Relaxed structures: R-3m B13C2(0001) on Amm2 BaTiO3(100)

3 cells of B13C2(0001) on 5 of BaTiO3(100), with [11-20] along [010]; the film is strained by +0.4% and −3.1% in the plane and +0.7% along its normal. The learned potential PET-MAD placed the film on the substrate, for up to three pairs of terminations. DFT then relaxed up to 6 Å on each side of the interface, with the rest of the substrate held and the rest of the film rigid, and the same atoms of each slab alone.

The interface (117 B, 25 Ba, 18 C, 75 O and 25 Ti atoms), relaxed in r2SCAN+rVV10:
260
Lattice="-4.0028 4.0134 0 -12.0613 -8.0268 0 0 0 44.8" pbc="T T F"
O -14.007 -5.962 6.977
O -9.994 -5.962 6.977
Ba -12.046 -4.016 7.024
Ba -8.033 -4.016 7.024
O -9.983 -1.949 6.977
O -5.97 -1.949 6.977
Ba -8.022 -0.002 7.024
Ba -4.009 -0.002 7.024
O -5.959 2.065 6.977
Ba -3.998 4.011 7.024
Ti -10.077 -6.054 8.869
O -11.99 -5.98 8.883
O -14.016 -3.945 8.883
O -10.003 -3.945 8.883
O -5.99 -3.945 8.883
O -11.98 -1.967 8.883
Ti -10.067 -2.04 8.869
O -7.966 -1.967 8.883
Ti -6.053 -2.04 8.869
O -3.953 -1.967 8.883
O -5.979 0.068 8.883
O -1.966 0.068 8.883
Ti -6.043 1.973 8.869
O -3.943 2.046 8.883
Ti -2.029 1.973 8.869
O -14.008 -5.965 10.912
O -9.995 -5.965 10.912
Ba -16.058 -4.01 10.92
Ba -12.045 -4.01 10.92
Ba -8.031 -4.01 10.92
O -9.984 -1.951 10.912
O -5.971 -1.951 10.912
Ba -8.021 0.003 10.92
Ba -4.007 0.003 10.92
O -5.96 2.062 10.912
Ti -10.091 -6.062 12.882
O -11.975 -5.971 12.882
O -14.009 -3.932 12.882
O -9.995 -3.932 12.882
O -5.982 -3.932 12.882
O -11.964 -1.958 12.882
Ti -10.08 -2.048 12.882
O -7.951 -1.958 12.882
Ti -6.067 -2.048 12.882
O -3.937 -1.958 12.882
O -5.971 0.081 12.882
O -1.958 0.081 12.882
Ti -6.056 1.965 12.882
Ti -2.043 1.965 12.882
O -3.927 2.055 12.882
Ba -12.056 -8.021 14.868
O -14.008 -5.965 14.868
O -9.994 -5.965 14.868
Ba -12.045 -4.008 14.868
Ba -8.032 -4.008 14.868
O -9.984 -1.952 14.868
O -5.97 -1.952 14.868
Ba -8.021 0.005 14.868
Ba -4.008 0.005 14.868
O -5.96 2.062 14.868
Ti -10.091 -6.062 16.853
O -11.975 -5.971 16.853
O -14.009 -3.932 16.853
O -9.995 -3.932 16.853
O -5.982 -3.932 16.853
O -11.964 -1.958 16.853
Ti -10.08 -2.048 16.853
O -7.951 -1.958 16.853
Ti -6.067 -2.048 16.853
O -3.937 -1.958 16.853
O -5.971 0.081 16.853
O -1.958 0.081 16.853
Ti -6.056 1.965 16.853
Ti -2.043 1.965 16.853
O -3.927 2.055 16.853
Ba -12.056 -8.021 18.839
O -14.008 -5.965 18.839
O -9.994 -5.965 18.839
Ba -12.045 -4.008 18.839
Ba -8.032 -4.008 18.839
O -9.984 -1.952 18.839
O -5.97 -1.952 18.839
Ba -8.021 0.005 18.839
Ba -4.008 0.005 18.839
O -5.96 2.062 18.839
Ti -6.014 2.067 20.701
Ti -13.963 -5.959 20.773
O -12.093 -6.012 20.833
O -9.993 -3.954 20.808
O -5.962 -3.928 20.805
Ti -6.01 -2.077 20.759
O -12.022 -1.992 20.823
O -2.033 0.008 20.846
Ti -9.964 -6.003 20.882
O -14.033 -4.026 20.877
Ti -9.999 -2.039 20.87
O -7.92 -1.983 20.876
O -3.973 -1.937 20.885
O -6.005 0.105 20.947
O -4.067 2.059 20.916
O -10.069 -5.887 22.71
O -10.03 -1.911 22.708
Ba -12.05 -7.998 22.777
Ba -7.93 -0.032 22.848
Ba -4.12 0.136 22.816
O -1.992 1.897 22.826
Ba -8.063 -4.124 22.887
Ba -11.83 -3.857 22.915
O -5.867 -2.134 22.92
O -6.041 2.17 23.409
O -14.038 -3.872 24.438
Ti -13.822 -5.712 24.595
O -8.042 -2.046 24.612
Ti -6.111 -2.251 24.701
Ti -2.419 -1.383 25.14
O -11.978 -5.46 25.209
O -5.99 -0.533 25.151
O -9.647 -4.21 25.276
O -6.443 -4.035 25.313
O -4.174 -2.503 25.268
O -11.824 -2.398 25.284
O -1.311 0.199 25.288
Ti -9.969 -6.252 25.353
Ti -9.677 -2.139 25.453
O -3.312 2.075 25.485
B -12.652 -5.526 26.536
B -6.354 -0.214 26.508
B -7.638 1.008 26.546
B -8.979 -4.419 26.555
B -7.227 -4.132 26.562
B -11.837 -1.761 26.585
B -1.186 0.815 26.614
B -5.879 1.425 26.717
B -2.49 2.122 26.666
C -14.314 -2.998 27.173
C -8.945 -1.628 27.219
B -13.844 -4.479 27.514
B -7.862 -0.529 27.479
C -3.588 -0.288 27.52
B -11.802 -6.619 27.581
B -9.258 -5.919 27.619
B -8.459 -3.106 27.562
B -10.423 -1.252 27.645
B -5.053 0.187 27.621
B -3.114 -1.745 27.666
B -2.515 0.746 27.714
B -6.256 -0.99 28.138
B -12.241 -4.965 28.163
B -9.637 -4.288 28.206
B -6.857 -3.604 28.185
B -11.636 -2.368 28.235
B -8.293 1.066 28.187
B -0.882 0.308 28.269
B -5.503 1.776 28.326
B -2.916 2.417 28.28
C -11.152 -3.867 28.495
C -5.782 -2.481 28.493
C -4.405 2.854 28.564
B -7.451 -0.145 29.209
B -12.362 -6.381 29.27
B -8.795 -5.474 29.285
B -13.65 -5.051 29.261
B -8.315 -3.729 29.266
B -11.051 -1.044 29.292
B -5.671 0.297 29.301
B -6.974 1.616 29.33
B -2.045 1.214 29.351
B -11.17 -3.887 29.955
B -5.806 -2.5 29.956
B -4.416 2.861 29.99
B -11.288 -6.711 30.597
B -9.56 -6.253 30.599
B -14.001 -3.977 30.59
B -8.652 -2.644 30.588
B -9.947 -1.363 30.596
B -3.305 -1.312 30.619
B -8.207 -0.909 30.579
B -4.593 -0.031 30.61
B -2.847 0.431 30.621
C -11.192 -3.892 31.392
C -5.837 -2.554 31.392
C -4.485 2.797 31.392
B -10.73 -5.391 31.675
B -15.45 -4.129 31.678
B -12.684 -3.421 31.674
B -10.095 -2.792 31.678
B -7.33 -2.083 31.674
B -4.741 -1.454 31.678
B -1.975 -0.746 31.674
B -9.378 -0.039 31.675
B -4.023 1.298 31.675
B -11.89 -6.546 32.282
B -9.126 -5.837 32.275
B -13.847 -4.576 32.283
B -8.492 -3.238 32.283
B -3.138 -1.9 32.283
B -10.539 -1.195 32.282
B -7.774 -0.486 32.275
B -5.184 0.143 32.282
B -2.419 0.852 32.275
C -13.384 -6.075 32.566
C -8.029 -4.738 32.566
C -6.677 0.614 32.566
B -15.006 -3.699 33.346
B -9.651 -2.361 33.346
B -4.296 -1.023 33.346
B -10.559 -5.979 33.353
B -13.289 -3.256 33.358
B -7.935 -1.919 33.358
B -9.207 -0.628 33.353
B -2.58 -0.581 33.358
B -3.853 0.71 33.353
B -13.358 -6.042 33.987
B -8.004 -4.704 33.987
B -6.652 0.647 33.987
B -10.455 -3.156 34.626
B -5.101 -1.819 34.626
B -3.749 3.532 34.626
B -10.872 -4.888 34.712
B -12.188 -3.568 34.712
B -5.517 -3.55 34.712
B -6.834 -2.23 34.712
B -1.479 -0.892 34.712
B -4.165 1.801 34.712
C -13.364 -6.057 35.432
C -8.009 -4.719 35.432
C -6.657 0.632 35.432
B -9.512 -4.321 35.694
B -11.617 -2.21 35.691
B -6.262 -0.873 35.691
B -0.907 0.465 35.691
B -8.16 1.03 35.694
B -2.805 2.368 35.694
B -12.289 -4.985 35.83
B -6.934 -3.647 35.83
B -5.582 1.704 35.83
B -15.294 -3.98 36.119
B -9.939 -2.642 36.119
B -4.585 -1.304 36.119
B -10.619 -5.456 36.476
B -12.757 -3.313 36.474
B -7.402 -1.975 36.474
B -2.047 -0.637 36.474
B -9.267 -0.105 36.476
B -3.913 1.233 36.476
C -14.264 -2.951 36.835
C -8.91 -1.613 36.835
C -3.555 -0.275 36.835
B -11.693 -4.39 37.291
B -6.338 -3.053 37.291
B -4.986 2.299 37.291
B -10.077 -3.999 37.367
B -11.3 -2.773 37.366
B -4.722 -2.661 37.367
B -5.946 -1.436 37.366
B -0.591 -0.098 37.366
B -3.37 2.69 37.367
B -15.085 -3.767 37.834
B -9.731 -2.429 37.834
B -4.376 -1.091 37.834

The strained slab of R-3m B13C2(0001) alone (117 B and 18 C atoms), relaxed in r2SCAN+rVV10:
135
Lattice="-4.0028 4.0134 0 -12.0613 -8.0268 0 0 0 25.6" pbc="T T F"
B -12.771 -5.479 7.214
B -8.971 -4.556 7.214
B -7.416 -4.142 7.214
B -11.837 -1.682 7.214
B -6.482 -0.344 7.214
B -7.619 0.795 7.214
B -1.127 0.994 7.214
B -6.064 1.209 7.214
B -2.264 2.133 7.214
C -14.331 -3.033 8.002
C -8.976 -1.695 8.002
C -3.621 -0.357 8.002
B -11.793 -6.593 8.127
B -9.258 -5.979 8.132
B -13.882 -4.499 8.127
B -8.527 -3.161 8.127
B -3.172 -1.823 8.127
B -10.441 -1.243 8.127
B -7.906 -0.628 8.132
B -5.086 0.095 8.127
B -2.551 0.71 8.132
B -12.244 -4.955 8.77
B -9.704 -4.34 8.763
B -6.889 -3.617 8.77
B -11.623 -2.416 8.763
B -6.267 -1.078 8.763
B -0.913 0.26 8.763
B -8.352 1.012 8.763
B -5.537 1.734 8.77
B -2.998 2.35 8.763
C -11.167 -3.88 9.096
C -5.813 -2.543 9.096
C -4.461 2.809 9.096
B -12.404 -6.421 9.825
B -8.817 -5.54 9.821
B -13.711 -5.111 9.825
B -8.357 -3.773 9.825
B -11.052 -1.07 9.825
B -7.465 -0.188 9.821
B -5.697 0.268 9.825
B -2.111 1.149 9.821
B -7.004 1.578 9.825
B -11.181 -3.895 10.543
B -5.826 -2.558 10.543
B -4.474 2.793 10.543
B -11.327 -6.758 11.159
B -9.586 -6.308 11.163
B -14.044 -4.031 11.159
B -8.689 -2.694 11.159
B -9.975 -1.407 11.159
B -3.335 -1.356 11.159
B -8.234 -0.956 11.163
B -4.62 -0.069 11.159
B -2.879 0.382 11.163
C -11.225 -3.941 11.954
C -5.87 -2.603 11.954
C -4.519 2.748 11.954
B -10.764 -5.439 12.236
B -15.484 -4.178 12.239
B -12.718 -3.47 12.236
B -10.129 -2.84 12.239
B -7.363 -2.132 12.236
B -4.774 -1.502 12.239
B -2.009 -0.794 12.236
B -9.412 -0.088 12.236
B -4.057 1.25 12.236
B -11.924 -6.594 12.844
B -9.159 -5.886 12.837
B -13.881 -4.624 12.845
B -8.526 -3.287 12.845
B -3.171 -1.949 12.845
B -10.572 -1.243 12.844
B -7.807 -0.534 12.837
B -5.217 0.095 12.844
B -2.453 0.803 12.837
C -13.418 -6.124 13.128
C -8.063 -4.786 13.128
C -6.711 0.565 13.128
B -10.593 -6.028 13.915
B -15.039 -3.747 13.908
B -13.323 -3.305 13.92
B -9.685 -2.41 13.908
B -7.968 -1.967 13.92
B -4.33 -1.072 13.908
B -9.241 -0.677 13.915
B -2.613 -0.629 13.92
B -3.886 0.661 13.915
B -13.392 -6.09 14.549
B -8.037 -4.753 14.549
B -6.685 0.599 14.549
B -10.489 -3.205 15.188
B -5.134 -1.867 15.188
B -3.782 3.484 15.188
B -10.905 -4.936 15.274
B -12.222 -3.616 15.274
B -5.55 -3.599 15.274
B -6.867 -2.279 15.274
B -1.513 -0.941 15.274
B -4.199 1.753 15.274
C -13.397 -6.105 15.994
C -8.042 -4.767 15.994
C -6.69 0.584 15.994
B -9.546 -4.37 16.256
B -11.65 -2.259 16.253
B -6.296 -0.921 16.253
B -0.941 0.417 16.253
B -8.194 0.982 16.256
B -2.839 2.319 16.256
B -12.322 -5.033 16.392
B -6.967 -3.695 16.392
B -5.615 1.656 16.392
B -15.328 -4.028 16.681
B -9.973 -2.691 16.681
B -4.618 -1.353 16.681
B -10.653 -5.504 17.038
B -12.79 -3.361 17.036
B -7.436 -2.024 17.036
B -2.081 -0.686 17.036
B -9.301 -0.153 17.038
B -3.946 1.185 17.038
C -14.298 -2.999 17.397
C -8.943 -1.661 17.397
C -3.588 -0.324 17.397
B -11.726 -4.439 17.852
B -10.11 -4.047 17.929
B -6.371 -3.101 17.852
B -11.334 -2.822 17.928
B -4.756 -2.71 17.929
B -5.979 -1.484 17.928
B -0.625 -0.146 17.928
B -5.019 2.25 17.852
B -3.404 2.642 17.929
B -15.119 -3.816 18.396
B -9.764 -2.478 18.396
B -4.41 -1.14 18.396

The interface (117 B, 25 Ba, 18 C, 75 O and 25 Ti atoms), relaxed in r2SCAN+rVV10:
260
Lattice="-4.0028 4.0134 0 -12.0613 -8.0268 0 0 0 44.8" pbc="T T F"
O -14.007 -5.962 7.182
O -9.994 -5.962 7.182
Ba -12.046 -4.016 7.229
Ba -8.033 -4.016 7.229
O -9.983 -1.949 7.182
O -5.97 -1.949 7.182
Ba -8.022 -0.002 7.229
Ba -4.009 -0.002 7.229
O -5.959 2.065 7.182
Ba -3.998 4.011 7.229
Ti -10.077 -6.054 9.074
O -11.99 -5.98 9.088
O -14.016 -3.945 9.088
O -10.003 -3.945 9.088
O -5.99 -3.945 9.088
O -11.98 -1.967 9.088
Ti -10.067 -2.04 9.074
O -7.966 -1.967 9.088
Ti -6.053 -2.04 9.074
O -3.953 -1.967 9.088
O -5.979 0.068 9.088
O -1.966 0.068 9.088
Ti -6.043 1.973 9.074
O -3.943 2.046 9.088
Ti -2.029 1.973 9.074
O -14.008 -5.965 11.117
O -9.995 -5.965 11.117
Ba -16.058 -4.01 11.125
Ba -12.045 -4.01 11.125
Ba -8.031 -4.01 11.125
O -9.984 -1.951 11.117
O -5.971 -1.951 11.117
Ba -8.021 0.003 11.125
Ba -4.007 0.003 11.125
O -5.96 2.062 11.117
Ti -10.091 -6.062 13.087
O -11.975 -5.971 13.087
O -14.009 -3.932 13.087
O -9.995 -3.932 13.087
O -5.982 -3.932 13.087
O -11.964 -1.958 13.087
Ti -10.08 -2.048 13.087
O -7.951 -1.958 13.087
Ti -6.067 -2.048 13.087
O -3.937 -1.958 13.087
O -5.971 0.081 13.087
O -1.958 0.081 13.087
Ti -6.056 1.965 13.087
Ti -2.043 1.965 13.087
O -3.927 2.055 13.087
Ba -12.056 -8.021 15.073
O -14.008 -5.965 15.073
O -9.994 -5.965 15.073
Ba -12.045 -4.008 15.073
Ba -8.032 -4.008 15.073
O -9.984 -1.952 15.073
O -5.97 -1.952 15.073
Ba -8.021 0.005 15.073
Ba -4.008 0.005 15.073
O -5.96 2.062 15.073
Ti -10.091 -6.062 17.058
O -11.975 -5.971 17.058
O -14.009 -3.932 17.058
O -9.995 -3.932 17.058
O -5.982 -3.932 17.058
O -11.964 -1.958 17.058
Ti -10.08 -2.048 17.058
O -7.951 -1.958 17.058
Ti -6.067 -2.048 17.058
O -3.937 -1.958 17.058
O -5.971 0.081 17.058
O -1.958 0.081 17.058
Ti -6.056 1.965 17.058
Ti -2.043 1.965 17.058
O -3.927 2.055 17.058
Ba -12.056 -8.021 19.044
O -14.008 -5.965 19.044
O -9.994 -5.965 19.044
Ba -12.045 -4.008 19.044
Ba -8.032 -4.008 19.044
O -9.984 -1.952 19.044
O -5.97 -1.952 19.044
Ba -8.021 0.005 19.044
Ba -4.008 0.005 19.044
O -5.96 2.062 19.044
Ti -6.015 2.039 20.932
Ti -14.026 -6.023 20.975
O -12.034 -6.027 20.955
Ti -10.032 -6.023 20.983
O -14.037 -4.012 21.016
O -9.974 -3.936 20.988
Ti -9.989 -1.99 21.016
Ti -6.016 -1.965 20.952
O -1.992 -0.012 21.029
O -5.979 -3.909 21.108
O -11.97 -1.958 21.062
O -3.982 -1.95 21.104
O -7.948 -1.933 21.052
O -6.001 0.065 21.112
O -4.007 2.011 21.09
Ba -11.957 -4.002 22.789
O -10.146 -5.968 22.918
Ba -16.013 -4.026 22.906
Ba -8.015 -3.986 22.947
O -13.94 -6.139 23.007
O -9.836 -1.997 23.141
Ba -8.042 0.082 23.125
Ba -4.032 0.063 23.084
O -6.027 -1.832 23.42
O -6.086 2.14 23.435
O -13.794 -4.054 24.636
O -12.04 -2.047 24.613
Ti -9.849 -6.243 24.839
Ti -13.873 -5.891 24.903
O -10.385 -4.179 24.882
O -3.917 2.215 24.949
O -6.299 -3.885 24.971
Ti -10.177 -2.137 25.079
Ti -6.045 -1.867 25.283
Ti -5.996 2.186 25.269
O -5.59 0.039 25.401
O -12.136 -6.61 25.45
O -3.932 -2.258 25.526
O -8.077 -1.381 25.54
O -2.485 0.05 25.533
B -10.354 -4.289 26.325
B -6.638 -3.984 26.297
B -3.684 2.546 26.272
B -12.735 -6.624 26.814
B -7.815 -0.626 26.795
B -6.136 0.013 26.762
B -2.324 0.696 26.843
B -7.512 1.147 26.793
B -9.217 -5.667 26.968
B -14.15 -5.477 26.963
B -11.495 -1.245 27.002
B -8.776 -4.009 27.06
C -6.19 -2.922 27.422
C -4.78 2.502 27.405
C -11.465 -4.149 27.483
B -6.6 -1.425 27.812
B -5.921 1.435 27.782
B -12.575 -5.213 27.863
B -11.975 -2.685 27.864
B -1.185 -0.041 27.895
B -8.726 0.616 27.872
B -3.342 1.928 27.992
B -7.314 -3.867 28.084
B -10.091 -4.618 28.162
B -5.459 -0.215 28.42
B -12.146 -6.863 28.494
B -3.539 -2.201 28.455
B -8.227 -0.958 28.473
B -2.834 0.347 28.53
B -9.582 -6.261 28.573
B -14.21 -4.865 28.567
B -10.86 -1.503 28.604
B -8.897 -3.468 28.698
C -14.684 -3.357 28.826
C -3.982 -0.708 28.791
C -9.364 -1.96 28.864
B -6.758 -0.788 29.53
B -8.071 0.491 29.543
B -6.325 0.969 29.515
B -13.015 -5.711 29.575
B -12.152 -2.114 29.629
B -1.395 0.543 29.571
B -2.698 1.815 29.629
B -9.405 -4.843 29.731
B -7.712 -4.371 29.711
B -14.681 -3.346 30.278
B -9.303 -1.927 30.294
B -3.972 -0.689 30.264
B -12.252 -4.946 30.907
B -6.875 -3.599 30.943
B -11.791 -3.221 30.914
B -5.144 -3.17 30.892
B -6.425 -1.871 30.883
B -1.067 -0.541 30.895
B -5.543 1.741 30.878
B -3.802 2.175 30.912
B -10.527 -4.497 30.953
C -14.61 -3.307 31.699
C -9.255 -1.969 31.699
C -3.9 -0.632 31.699
B -11.074 -5.827 31.981
B -13.112 -3.773 31.982
B -10.358 -3.063 31.985
B -7.757 -2.435 31.982
B -5.003 -1.725 31.985
B -2.403 -1.097 31.982
B -9.722 -0.475 31.981
B -4.367 0.863 31.981
B -3.651 3.626 31.985
B -12.67 -5.378 32.583
B -9.916 -4.667 32.591
B -7.315 -4.04 32.583
B -11.954 -2.615 32.59
B -6.599 -1.278 32.59
B -1.244 0.06 32.59
B -8.564 0.684 32.591
B -5.963 1.311 32.583
B -3.209 2.022 32.591
C -8.418 -5.134 32.873
C -7.066 0.217 32.873
C -1.711 1.555 32.873
B -11.236 -5.233 33.678
B -12.524 -3.939 33.675
B -5.881 -3.895 33.678
B -10.777 -3.485 33.671
B -7.169 -2.602 33.675
B -5.422 -2.147 33.671
B -4.529 1.456 33.678
B -5.817 2.75 33.675
B -4.07 3.204 33.671
B -13.692 -6.385 34.286
B -8.338 -5.047 34.286
B -6.986 0.304 34.286
B -10.893 -6.309 35.006
B -15.359 -4.052 35.017
B -13.602 -3.592 35.004
B -10.004 -2.714 35.017
B -8.247 -2.254 35.004
B -4.65 -1.376 35.017
B -9.541 -0.958 35.006
B -2.893 -0.916 35.004
B -4.186 0.38 35.006
C -8.344 -5.06 35.73
C -6.992 0.291 35.73
C -1.637 1.629 35.73
B -9.426 -6.139 36.048
B -8.074 -0.788 36.048
B -2.719 0.55 36.048
B -12.237 -6.859 36.075
B -14.156 -4.937 36.077
B -8.801 -3.599 36.077
B -3.447 -2.262 36.077
B -10.885 -1.508 36.075
B -5.531 -0.17 36.075
B -11.063 -5.674 36.695
B -12.966 -3.766 36.695
B -10.445 -3.153 36.703
B -7.612 -2.428 36.695
B -5.091 -1.815 36.703
B -2.257 -1.091 36.695
B -9.711 -0.323 36.695
B -4.357 1.015 36.695
B -3.739 3.536 36.703
C -11.51 -4.215 36.811
C -6.156 -2.877 36.811
C -4.804 2.474 36.811
B -11.511 -7.065 37.62
B -14.362 -4.206 37.619
B -9.008 -2.868 37.619
B -13.937 -2.634 37.603
B -10.159 -1.714 37.62
B -3.653 -1.53 37.619
B -8.582 -1.296 37.603
B -4.804 -0.376 37.62
B -3.228 0.042 37.603

The strained slab of R-3m B13C2(0001) alone (117 B and 18 C atoms), relaxed in r2SCAN+rVV10:
135
Lattice="-4.0028 4.0134 0 -12.0613 -8.0268 0 0 0 25.6" pbc="T T F"
B -12.297 -5.093 7.193
B -6.942 -3.756 7.193
B -5.591 1.596 7.193
B -12.67 -6.69 7.668
B -13.896 -5.461 7.668
B -8.541 -4.122 7.668
B -11.318 -1.338 7.668
B -5.963 -0.001 7.668
B -7.19 1.229 7.669
B -8.931 -5.737 7.759
B -7.579 -0.386 7.759
B -2.224 0.952 7.759
C -11.478 -4.274 8.179
C -6.123 -2.937 8.179
C -4.771 2.414 8.179
B -9.992 -4.663 8.568
B -11.863 -2.788 8.567
B -6.508 -1.45 8.567
B -1.153 -0.113 8.567
B -8.64 0.688 8.568
B -3.285 2.025 8.568
B -12.527 -5.321 8.877
B -7.172 -3.983 8.877
B -5.82 1.368 8.877
B -9.517 -6.321 9.227
B -8.165 -0.97 9.227
B -2.81 0.367 9.227
B -12.09 -6.991 9.334
B -14.196 -4.88 9.334
B -8.841 -3.542 9.334
B -3.486 -2.204 9.334
B -10.738 -1.639 9.334
B -5.383 -0.302 9.334
C -14.595 -3.381 9.61
C -9.24 -2.043 9.61
C -3.886 -0.705 9.61
B -9.394 -4.895 10.336
B -12.093 -2.19 10.336
B -6.738 -0.852 10.336
B -8.043 0.456 10.336
B -1.383 0.486 10.336
B -2.688 1.793 10.336
B -13.015 -5.809 10.41
B -7.661 -4.471 10.41
B -6.309 0.88 10.41
B -14.57 -3.359 11.055
B -9.216 -2.021 11.055
B -3.861 -0.683 11.055
B -12.217 -5.014 11.698
B -10.49 -4.56 11.675
B -6.862 -3.676 11.698
B -11.758 -3.287 11.674
B -5.135 -3.222 11.675
B -6.404 -1.949 11.674
B -1.049 -0.611 11.674
B -5.51 1.675 11.698
B -3.783 2.129 11.675
C -14.58 -3.369 12.472
C -9.225 -2.031 12.472
C -3.87 -0.693 12.472
B -11.044 -5.888 12.754
B -13.082 -3.835 12.755
B -10.328 -3.125 12.758
B -7.728 -2.497 12.755
B -4.973 -1.787 12.758
B -2.373 -1.159 12.755
B -9.692 -0.537 12.754
B -4.337 0.801 12.754
B -3.622 3.564 12.758
B -12.64 -5.44 13.356
B -9.886 -4.729 13.364
B -7.285 -4.102 13.356
B -11.924 -2.677 13.363
B -6.57 -1.34 13.363
B -1.215 -0.002 13.363
B -8.534 0.622 13.364
B -5.934 1.249 13.356
B -3.179 1.96 13.364
C -8.388 -5.196 13.646
C -7.036 0.155 13.646
C -1.681 1.493 13.646
B -12.494 -4.001 14.448
B -10.747 -3.547 14.444
B -7.139 -2.664 14.448
B -5.392 -2.209 14.444
B -5.787 2.688 14.448
B -4.04 3.142 14.444
B -11.206 -5.295 14.451
B -9.854 0.057 14.451
B -4.5 1.394 14.451
B -8.308 -5.109 15.059
B -6.956 0.242 15.059
B -1.601 1.58 15.059
B -10.863 -6.371 15.779
B -15.329 -4.113 15.79
B -13.572 -3.654 15.777
B -9.975 -2.776 15.79
B -8.218 -2.316 15.777
B -4.62 -1.438 15.79
B -9.511 -1.02 15.779
B -2.863 -0.978 15.777
B -4.156 0.318 15.779
C -8.314 -5.122 16.503
C -6.962 0.229 16.503
C -1.607 1.567 16.503
B -12.207 -6.921 16.848
B -9.396 -6.201 16.821
B -14.126 -4.999 16.85
B -8.772 -3.661 16.85
B -10.855 -1.57 16.848
B -8.044 -0.85 16.821
B -5.501 -0.232 16.848
B -2.689 0.488 16.821
B -7.42 1.69 16.85
B -11.033 -5.736 17.468
B -12.937 -3.828 17.468
B -10.416 -3.215 17.476
B -7.582 -2.49 17.468
B -5.061 -1.877 17.476
B -2.227 -1.153 17.468
B -9.682 -0.385 17.468
B -4.327 0.953 17.468
B -3.709 3.474 17.476
C -11.481 -4.277 17.584
C -6.126 -2.939 17.584
C -4.774 2.412 17.584
B -11.481 -7.127 18.393
B -14.333 -4.268 18.392
B -8.978 -2.93 18.392
B -13.907 -2.696 18.376
B -10.129 -1.776 18.393
B -3.623 -1.592 18.392
B -8.553 -1.358 18.376
B -4.774 -0.438 18.393
B -3.198 -0.02 18.376
